Relaxed surfaces of AuIn3O6 (P-1)

Miller indices refer to the conventional cell with roughly a = 3.4 Å, b = 5.5 Å, c = 7.1 Å, alpha = 88.2°, beta = 78.5°, gamma = 88.6°. A slab's termination, or an adsorbate's site, needn't be the most stable one. Unless it was free, the lattice is the bulk crystal's, which may come from another functional.

A (110) slab (6 Au, 18 In and 36 O atoms), relaxed in r2SCAN with the first 20 atoms held:
60
Lattice="6.319 0 0 -0.5938 6.9386 0 0 0 30.188" pbc="T T F"
O 5.167 0.421 12.808
O 1.173 5.737 12.914
O 3.86 2.7 13.259
In 3.04 0.434 13.434
Au 5.73 2.129 13.685
In 5.433 5.598 13.685
In 2.1 3.824 13.936
O 1.28 1.558 14.11
O 3.373 5.46 14.455
O -0.027 3.837 14.562
O 3.44 0.953 15.626
O 5.765 6.269 15.733
O 2.133 3.232 16.078
In 1.312 0.967 16.252
Au 4.002 2.661 16.503
In 3.705 6.131 16.503
In 0.373 4.356 16.754
O 5.872 2.091 16.929
O 1.646 5.992 17.274
O 4.565 4.369 17.38
O 1.683 6.272 7.144
O 4.716 4.644 7.401
O 0.803 1.451 7.552
In -0.365 6.273 7.834
Au 2.771 1.084 7.951
In 2.729 4.735 8.143
In 5.617 2.786 8.305
O 4.657 0.531 8.366
O 3.387 2.806 8.824
O 0.667 4.344 8.839
O -0.048 6.812 10.013
O 2.931 5.259 10.192
O 5.567 2.158 10.426
In 4.165 6.92 10.59
Au 1.132 1.6 10.855
In 0.834 5.056 10.883
In 3.824 3.303 11.113
O 2.999 1.058 11.284
O 1.704 3.299 11.736
O 5.13 4.888 11.655
O 1.709 1.491 18.452
O 4.008 6.841 18.533
O 0.414 3.733 18.904
In 5.908 1.487 19.075
Au 2.281 3.19 19.333
In 1.986 6.673 19.305
In 4.973 4.809 19.598
O 4.165 2.632 19.762
O -0.112 6.47 19.996
O 2.867 4.917 20.175
O 2.745 0.447 21.349
O 0.026 1.984 21.364
O 5.075 4.259 21.822
In 4.115 2.004 21.883
In 0.684 0.056 22.045
Au 0.642 3.706 22.237
In 3.184 5.455 22.354
O 2.61 3.34 22.636
O 5.016 0.147 22.787
O 1.136 5.457 23.044
